Relaxed structures: InAs/Zn0.5Cd0.5Se0.25Te0.75 on InAs(110)

Each layer is strained to the substrate's lattice, and an alloy is one quasirandom cell.

Bulk Zn0.5Cd0.5Se0.25Te0.75, strained in its (110) plane (8 Cd, 4 Se, 12 Te and 8 Zn atoms), relaxed in r2SCAN+rVV10:
32
Lattice="8.6069 0 0 0 12.172 0 0 0 8.9013" pbc="T T T"
Cd 4.245 0.019 1.147
Te 6.437 4.823 1.143
Te 2.076 10.467 1.122
Te 2.165 4.689 1.248
Zn 0.042 6.224 1.16
Te 6.534 10.605 1.243
Zn 0.065 12.113 1.164
Zn 4.26 6.295 1.26
Te 0.129 1.46 3.286
Cd 6.501 3.085 3.313
Se 4.293 7.739 3.268
Te 4.169 1.608 3.412
Zn 2.093 3.18 3.414
Te 0.012 7.633 3.381
Zn 2.213 9.076 3.393
Zn 6.392 9.071 3.393
Se 2.047 4.593 5.429
Cd 4.18 6.177 5.426
Se 6.437 10.464 5.412
Zn 0.128 6.1 5.508
Se 2.166 10.339 5.541
Cd 0.038 11.934 5.513
Cd 4.259 11.948 5.514
Te 6.545 4.702 5.559
Te 4.268 1.489 7.71
Cd 2.097 3.231 7.724
Te 0.125 7.504 7.746
Zn 2.143 9.142 7.718
Cd 6.496 9.165 7.726
Te 0.025 1.337 7.849
Cd 6.495 3.12 7.836
Te 4.209 7.59 7.861

A superlattice of the two layers (32 As, 16 Cd, 32 In, 8 Se, 24 Te and 16 Zn atoms), relaxed in r2SCAN:
128
Lattice="8.6069 0 0 0 12.172 0 0 0 35.0165" pbc="T T T"
As 2.142 10.56 0.964
As 2.145 4.551 1.072
As 6.459 4.591 1.129
As 6.457 10.642 1.073
In 4.286 6.035 1.236
In 0.016 6.053 1.214
In 0.026 12.079 1.225
In 4.27 12.071 1.223
In 2.151 3.057 3.233
In 6.451 3.056 3.249
In 2.15 9.15 3.191
In 6.45 9.156 3.233
As 0.003 1.538 3.274
As 4.296 1.533 3.27
As 4.3 7.64 3.301
As 8.604 7.647 3.285
In 4.296 0.012 5.421
In 8.604 0.012 5.427
As 2.147 4.571 5.398
As 6.45 4.567 5.41
In 4.299 6.092 5.437
In 8.601 6.092 5.416
As 2.147 10.66 5.368
As 6.45 10.664 5.404
In 2.146 9.14 7.528
As 4.297 1.541 7.561
As 8.604 1.532 7.58
In 2.144 3.061 7.559
In 6.452 3.055 7.561
As 4.299 7.619 7.583
As 8.602 7.618 7.563
In 6.451 9.141 7.555
In 4.296 0.008 9.699
In 8.605 0.004 9.73
As 2.146 4.582 9.715
As 6.451 4.589 9.701
In 4.296 6.108 9.747
In 8.604 6.108 9.724
As 2.149 10.655 9.69
As 6.448 10.66 9.711
As 4.3 1.53 11.841
In 6.453 3.049 11.83
As 8.604 1.527 11.884
In 2.147 3.053 11.861
As 4.299 7.618 11.911
As 8.604 7.634 11.873
In 6.448 9.149 11.87
In 2.151 9.151 11.855
In 4.304 0.028 14.004
As 2.138 4.593 14.004
As 6.465 4.593 13.959
In 8.603 6.12 14.031
As 2.146 10.688 14.003
As 6.456 10.675 14.024
In 8.602 0.04 14.067
In 4.303 6.098 14.081
In 6.48 3.019 16.045
In 2.144 9.05 16.049
As 4.307 1.578 16.111
In 2.13 3.016 16.097
In 6.461 9.052 16.09
As 0.005 7.562 16.222
As -0.001 1.485 16.273
As 4.295 7.587 16.252
Zn 0.03 0.052 18.23
Cd 4.28 0.119 18.232
Te 6.431 4.781 18.287
Zn 0.029 6.24 18.255
Zn 4.269 6.345 18.331
Te 2.171 4.695 18.439
Te 2.08 10.582 18.443
Te 6.532 10.632 18.457
Se 4.293 7.719 20.422
Te 0.127 1.461 20.458
Cd 6.497 3.079 20.5
Te 0.015 7.601 20.539
Te 4.167 1.6 20.595
Zn 2.094 3.185 20.617
Zn 6.396 9.048 20.586
Zn 2.212 9.064 20.623
Se 2.053 4.595 22.624
Cd 4.192 6.171 22.593
Se 6.441 10.448 22.597
Te 6.553 4.696 22.742
Zn 0.131 6.1 22.686
Cd 0.037 11.929 22.679
Cd 4.266 11.939 22.694
Se 2.167 10.334 22.751
Te 4.275 1.47 24.904
Cd 2.104 3.212 24.908
Te 0.126 7.493 24.928
Zn 2.147 9.128 24.914
Cd 6.494 9.15 24.913
Te 0.027 1.325 25.02
Cd 6.496 3.11 25.023
Te 4.211 7.574 25.036
Te 6.441 4.802 27.242
Zn 0.047 6.201 27.233
Te 2.091 10.456 27.215
Zn 0.076 12.091 27.229
Cd 4.255 0.018 27.256
Te 2.173 4.67 27.334
Zn 4.263 6.278 27.333
Te 6.54 10.596 27.326
Te 0.135 1.448 29.345
Se 4.295 7.728 29.329
Cd 6.51 3.078 29.432
Te 4.177 1.596 29.534
Zn 2.097 3.166 29.507
Te 0.015 7.608 29.459
Zn 2.214 9.061 29.481
Zn 6.397 9.051 29.463
Se 2.061 4.573 31.516
Cd 4.191 6.159 31.473
Se 6.434 10.421 31.492
Cd 0.039 11.872 31.531
Zn 0.131 6.072 31.588
Se 2.175 10.303 31.639
Cd 4.267 11.913 31.617
Te 6.545 4.675 31.697
Te 0.02 1.358 33.811
Cd 2.121 3.233 33.837
Te 0.126 7.551 33.796
Te 4.273 1.416 33.861
Te 4.209 7.617 33.886
Zn 2.148 9.241 33.92
Cd 6.492 9.241 33.889
Cd 6.472 3.124 34.018
